Relaxed surfaces of Nb5Si3 (I4/mcm)

Miller indices refer to the conventional cell with roughly a = 6.6 Å, c = 11.9 Å. A slab's termination, or an adsorbate's site, needn't be the most stable one. Unless it was free, the lattice is the bulk crystal's, which may come from another functional.

A (112) slab (30 Nb and 18 Si atoms), relaxed in RPBE with the first 23 atoms held:
48
Lattice="7.6088 0 0 0 9.3789 0 0 0 25.0309" pbc="T T F"
Si 3.488 2.345 5.906
Nb 5.739 1.009 6.541
Nb 5.739 3.68 6.541
Nb 0.854 2.345 6.631
Nb 2.987 0.045 7.076
Nb 2.987 4.644 7.076
Si 2.097 7.034 7.593
Nb 4.766 7.034 7.635
Nb 7.574 5.417 7.898
Nb 7.574 8.651 7.898
Nb 3.79 2.345 8.725
Si 5.209 0.004 8.917
Si 1.457 1.128 8.854
Si 1.457 3.562 8.854
Si 5.209 4.686 8.917
Nb 6.68 2.345 9.049
Si 0.698 7.034 9.833
Nb 2.851 5.476 9.979
Nb 2.851 8.593 9.979
Nb 5.718 7.034 10.243
Nb 0 0 10.725
Nb 0 4.689 10.725
Nb 1.891 2.345 11.206
Nb 4.757 0.767 11.488
Nb 4.757 3.922 11.488
Si 6.895 2.345 11.61
Nb 0.926 7.034 12.463
Si 2.383 4.701 12.581
Si 6.149 5.825 12.612
Si 6.149 8.244 12.612
Si 2.383 9.367 12.581
Nb 3.796 7.034 12.772
Si 5.388 2.345 13.478
Nb 7.608 0.809 13.592
Nb 7.608 3.881 13.592
Nb 2.817 2.345 13.943
Nb 4.758 4.704 14.557
Nb 4.758 9.364 14.557
Nb 6.685 7.034 14.912
Nb 1.883 5.43 15.141
Nb 1.883 8.638 15.141
Si 3.949 7.034 15.491
Nb 5.649 2.345 15.945
Si 7.072 0.072 16.09
Nb 0.924 2.345 16.105
Si 7.072 4.618 16.09
Si 3.266 1.15 16.383
Si 3.266 3.54 16.383

A (112) slab (30 Nb and 18 Si atoms), relaxed in RPBE with the first 25 atoms held:
48
Lattice="7.6088 0 0 0 9.3789 0 0 0 25.0309" pbc="T T F"
Si 3.267 1.149 6.162
Si 3.267 3.541 6.162
Si 7.067 0.065 6.449
Nb 0.921 2.345 6.432
Si 7.067 4.624 6.449
Nb 5.649 2.345 6.596
Si 3.947 7.034 7.088
Nb 1.882 5.429 7.403
Nb 1.882 8.64 7.403
Nb 6.681 7.034 7.648
Nb 4.757 4.707 7.999
Nb 4.757 9.362 7.999
Nb 2.816 2.345 8.596
Nb 7.6 0.809 8.941
Nb 7.6 3.881 8.941
Si 5.385 2.345 9.061
Nb 3.797 7.034 9.833
Si 2.359 0 9.96
Si 2.359 4.689 9.96
Si 6.164 5.822 9.96
Si 6.164 8.246 9.96
Nb 0.922 7.034 10.086
Si 6.911 2.345 10.914
Nb 4.758 0.786 11.06
Nb 4.758 3.903 11.06
Nb 1.905 2.345 11.361
Nb 0.015 4.698 11.813
Nb 0.015 9.371 11.813
Nb 5.699 7.034 12.282
Nb 2.853 5.5 12.587
Nb 2.853 8.568 12.587
Si 0.728 7.034 12.764
Nb 6.687 2.345 13.485
Si 5.216 0.005 13.618
Si 5.216 4.684 13.618
Si 1.461 1.125 13.693
Si 1.461 3.565 13.693
Nb 3.795 2.345 13.82
Nb 7.573 5.411 14.658
Nb 7.573 8.657 14.658
Nb 4.765 7.034 14.902
Si 2.095 7.034 14.992
Nb 2.994 0.046 15.471
Nb 2.994 4.643 15.471
Nb 0.857 2.345 15.913
Nb 5.743 1.012 16
Nb 5.743 3.678 16
Si 3.492 2.345 16.641

A (112) slab with H added as an adsorbate (1 H, 30 Nb and 18 Si atoms), relaxed in RPBE with the first 25 atoms held:
49
Lattice="7.6088 0 0 0 9.3789 0 0 0 25.0309" pbc="T T F"
Si 3.267 1.149 6.162
Si 3.267 3.541 6.162
Si 7.067 0.065 6.449
Nb 0.921 2.345 6.432
Si 7.067 4.624 6.449
Nb 5.649 2.345 6.596
Si 3.947 7.034 7.088
Nb 1.882 5.429 7.403
Nb 1.882 8.64 7.403
Nb 6.681 7.034 7.648
Nb 4.757 4.707 7.999
Nb 4.757 9.362 7.999
Nb 2.816 2.345 8.596
Nb 7.6 0.809 8.941
Nb 7.6 3.881 8.941
Si 5.385 2.345 9.061
Nb 3.797 7.034 9.833
Si 2.359 0 9.96
Si 2.359 4.689 9.96
Si 6.164 5.822 9.96
Si 6.164 8.246 9.96
Nb 0.922 7.034 10.086
Si 6.911 2.345 10.914
Nb 4.758 0.786 11.06
Nb 4.758 3.903 11.06
Nb 1.908 2.345 11.361
Nb 0.013 4.696 11.812
Nb 0.013 9.372 11.812
Nb 5.697 7.034 12.28
Nb 2.854 5.499 12.586
Nb 2.854 8.569 12.586
Si 0.73 7.034 12.758
Nb 6.685 2.345 13.495
Si 5.21 0.002 13.613
Si 5.21 4.687 13.613
Si 1.458 1.122 13.693
Si 1.458 3.567 13.693
Nb 3.795 2.344 13.825
Nb 7.568 5.425 14.649
Nb 7.568 8.643 14.649
Nb 4.79 7.034 14.917
Si 2.109 7.034 15.001
Nb 2.995 0.052 15.475
Nb 2.995 4.638 15.474
Nb 0.911 2.344 15.93
Nb 5.764 0.956 16.004
Nb 5.764 3.734 16.004
Si 3.546 2.345 16.629
H 6.821 2.345 17.1

A (112) slab with H added as an adsorbate (1 H, 30 Nb and 18 Si atoms), relaxed in RPBE with the first 25 atoms held:
49
Lattice="7.6088 0 0 0 9.3789 0 0 0 25.0309" pbc="T T F"
Si 3.267 1.149 6.162
Si 3.267 3.541 6.162
Si 7.067 0.065 6.449
Nb 0.921 2.345 6.432
Si 7.067 4.624 6.449
Nb 5.649 2.345 6.596
Si 3.947 7.034 7.088
Nb 1.882 5.429 7.403
Nb 1.882 8.64 7.403
Nb 6.681 7.034 7.648
Nb 4.757 4.707 7.999
Nb 4.757 9.362 7.999
Nb 2.816 2.345 8.596
Nb 7.6 0.809 8.941
Nb 7.6 3.881 8.941
Si 5.385 2.345 9.061
Nb 3.797 7.034 9.833
Si 2.359 0 9.96
Si 2.359 4.689 9.96
Si 6.164 5.822 9.96
Si 6.164 8.246 9.96
Nb 0.922 7.034 10.086
Si 6.911 2.345 10.914
Nb 4.758 0.786 11.06
Nb 4.758 3.903 11.06
Nb 1.905 2.345 11.353
Nb 0.013 4.694 11.815
Nb 0.013 9.374 11.815
Nb 5.697 7.034 12.277
Nb 2.852 5.495 12.588
Nb 2.852 8.574 12.588
Si 0.73 7.034 12.749
Nb 6.688 2.345 13.489
Si 5.218 0.001 13.62
Si 5.218 4.689 13.62
Si 1.467 1.133 13.686
Si 1.467 3.556 13.686
Nb 3.801 2.345 13.82
Nb 7.581 5.432 14.658
Nb 7.581 8.636 14.658
Nb 4.773 7.034 14.922
Si 2.109 7.034 14.98
Nb 2.985 0.047 15.465
Nb 2.985 4.643 15.465
H 6.669 7.034 15.597
Nb 0.824 2.345 15.91
Nb 5.721 0.997 16.006
Nb 5.721 3.693 16.006
Si 3.491 2.345 16.632
